Relaxed point defects in AlAsSi2Te6 (R3)

Each is one defect in a periodic cell, named by the atoms that it adds and removes. Nearby atoms may have rearranged, and its site needn't be the most stable one. Unless it was free, the lattice is the bulk crystal's, which may come from another functional.

One interstitial H atom (Al5As5HSi10Te30, charge +1), relaxed in r2SCAN+rVV10:
51
Lattice="0 -7.9647 -7.0995 10.3465 -5.9736 0 -3.4488 -9.9559 7.0995" pbc="T T T"
Si -0.008 -7.975 -5.947
Te 9.084 -16.024 -5.252
Te 5.88 -13.988 -5.272
Te 9.163 -11.809 -5.264
Te 5.615 -10.046 -5.269
Te 2.427 -8.036 -5.278
Te 2.242 -11.823 -5.226
Te 7.884 -18.012 -1.837
Te 4.617 -15.773 -1.815
Te 1.236 -14.01 -1.765
Te 8.149 -14.02 -1.811
Te 4.436 -12.031 -1.832
Te 1.132 -9.797 -1.797
Te 8.042 -9.823 -1.793
Te 4.705 -8.055 -1.8
Te 0.991 -6.067 -1.835
Si 3.5 -17.919 -1.15
Si -0.028 -11.926 -1.152
Si 6.873 -11.951 -1.142
Si 3.412 -5.999 -1.111
Al 6.798 -19.916 -0.031
As 6.874 -15.92 -0.006
Al 3.463 -13.954 -0.002
As 3.45 -9.926 -0.003
Al -0.029 -7.967 0.006
Al 6.89 -7.976 0.015
As -0.032 -4.009 0.02
As 6.877 -4.023 0.028
Al 3.387 -2.079 0.039
As -0.107 -15.752 0.167
Si 3.406 -17.92 1.138
Si 0.004 -11.913 1.131
Si 6.883 -11.939 1.143
Si 3.436 -5.975 1.173
Te 5.844 -17.98 1.802
Te -1.268 -14.013 1.85
Te 5.65 -14.024 1.845
Te 2.42 -12.006 1.824
Te 5.711 -9.806 1.832
Te 2.188 -8.057 1.846
Te -1.027 -6.025 1.815
Te 2.303 -15.756 1.865
Te -1.201 -9.82 1.858
H 1.463 -10.992 3.875
Te 4.689 -12.043 5.243
Te 1.039 -10.025 5.232
Te 4.459 -16.021 5.273
Te 1.14 -13.842 5.33
Te -2.172 -12.022 5.273
Te -2.31 -7.804 5.325
Si 6.895 -15.933 5.965

One interstitial H atom (Al5As5HSi10Te30, charge -1), loosely relaxed in r2SCAN+rVV10:
51
Lattice="0 -7.9647 -7.0995 10.3465 -5.9736 0 -3.4488 -9.9559 7.0995" pbc="T T T"
As 6.887 -11.925 -7.064
Al 3.454 -9.966 -7.058
Si 0.01 -7.96 -5.97
Te 9.102 -16.022 -5.303
Te 5.882 -14.067 -5.283
Te 2.235 -11.847 -5.281
Te 9.187 -11.808 -5.257
Te 5.595 -10.218 -5.273
Te 2.437 -8.013 -5.264
Te 7.901 -18 -1.851
Te 8.169 -14.018 -1.858
Te 4.451 -12.06 -1.858
Te 4.718 -8.028 -1.88
Te 1.024 -6.064 -1.868
Te 1.253 -14.018 -1.838
Te 1.149 -9.827 -1.821
Te 8.046 -9.828 -1.84
Te 4.579 -15.871 -1.658
Si 6.892 -11.966 -1.185
Si 3.461 -5.963 -1.17
Si -0.015 -11.952 -1.147
Si 3.441 -17.925 -0.679
Al 6.89 -7.959 -0.062
Al 6.902 -19.91 0.019
As 6.878 -15.96 0.04
As 0.034 -15.909 0.042
Al 3.434 -13.919 0.003
As 3.445 -9.942 -0.009
Al -0.019 -7.97 -0.027
As 0.005 -3.993 -0.039
Si 6.898 -11.954 1.1
Si 0.003 -11.92 1.139
Si 3.465 -5.981 1.116
Si 3.449 -17.91 1.693
Te 6.04 -17.953 1.821
Te 2.206 -15.61 1.807
Te -1.247 -13.99 1.845
Te 5.649 -14.008 1.845
Te 2.448 -11.949 1.798
Te -1.114 -9.772 1.846
Te 5.745 -9.811 1.788
Te 2.2 -8.051 1.803
Te -1.018 -6.021 1.782
H 3.4 -17.899 3.164
Te 4.493 -16.02 5.233
Te 1.16 -13.776 5.292
Te -2.136 -12.007 5.295
Te -2.305 -7.805 5.289
Te 4.66 -11.969 5.437
Te 1.092 -10.024 5.418
Si 6.909 -15.916 5.943

One interstitial H atom (Al5As5HSi10Te30, atomic moments summing to 0.6 μB), loosely relaxed in r2SCAN+rVV10:
51
Lattice="0 -7.9647 -7.0995 10.3465 -5.9736 0 -3.4488 -9.9559 7.0995" pbc="T T T"
As 6.882 -11.942 -7.067
Al 3.428 -9.971 -7.073
Si 0.009 -7.966 -5.968
Te 9.098 -16.022 -5.301
Te 5.872 -14.039 -5.278
Te 2.247 -11.827 -5.281
Te 9.189 -11.808 -5.267
Te 5.574 -10.187 -5.269
Te 2.434 -8.019 -5.267
Te 7.903 -17.998 -1.856
Te 8.16 -14.019 -1.855
Te 4.447 -12.054 -1.858
Te 4.709 -8.034 -1.856
Te 1.021 -6.055 -1.872
Te 1.26 -14.024 -1.839
Te 1.152 -9.826 -1.826
Te 8.058 -9.824 -1.827
Te 4.58 -15.873 -1.657
Si -0.009 -11.955 -1.165
Si 6.883 -11.96 -1.184
Si 3.455 -5.959 -1.171
Si 3.452 -17.924 -0.693
Al 6.913 -19.926 -0.002
As 0.013 -15.923 0.017
As 6.915 -15.941 0.018
Al 3.444 -13.916 -0.002
As 3.444 -9.946 -0.001
Al -0.009 -7.964 -0.041
Al 6.885 -7.956 -0.043
As 0 -3.999 -0.03
Si 0.014 -11.927 1.121
Si 6.893 -11.94 1.103
Si 3.454 -5.975 1.114
Si 3.458 -17.912 1.741
Te 6.044 -17.969 1.813
Te 2.198 -15.633 1.815
Te -1.234 -13.996 1.845
Te 5.652 -14.005 1.843
Te 2.447 -11.966 1.806
Te -1.115 -9.777 1.816
Te 5.733 -9.8 1.799
Te 2.197 -8.048 1.805
Te -1.02 -6.02 1.774
H 3.447 -17.926 3.221
Te 4.478 -15.99 5.253
Te 1.158 -13.776 5.289
Te -2.149 -12.009 5.282
Te -2.296 -7.813 5.277
Te 4.659 -11.964 5.434
Te 1.096 -10.032 5.435
Si 6.904 -15.92 5.943
